Relaxed crystal structures

ScNb3C4 (Pm-3m), relaxed in r2SCAN:
{"group": "Pm-3m", "cell": {"a": 4.502}, "sites": [["Nb", "3c", 0, 0.5, 0.5], ["Sc", "1a", 0, 0, 0], ["C", "1b", 0.5, 0.5, 0.5], ["C", "3d", 0.5, 0, 0]]}

Zr3TaC4 (R-3m), relaxed in r2SCAN:
{"group": "R-3m", "cell": {"a": 3.28, "c": 32.246}, "sites": [["Zr", "3a", 0, 0, 0], ["Zr", "6c", 0, 0, 0.2489], ["Ta", "3b", 0, 0, 0.5], ["C", "6c", 0, 0, 0.1283], ["C", "6c", 0, 0, 0.376]]}

TiV3C4 (I4/mmm), relaxed in r2SCAN:
{"group": "I4/mmm", "cell": {"a": 4.191, "c": 8.362}, "sites": [["Ti", "2a", 0, 0, 0], ["V", "2b", 0, 0, 0.5], ["V", "4d", 0, 0.5, 0.25], ["C", "4c", 0, 0.5, 0], ["C", "4e", 0, 0, 0.2517]]}
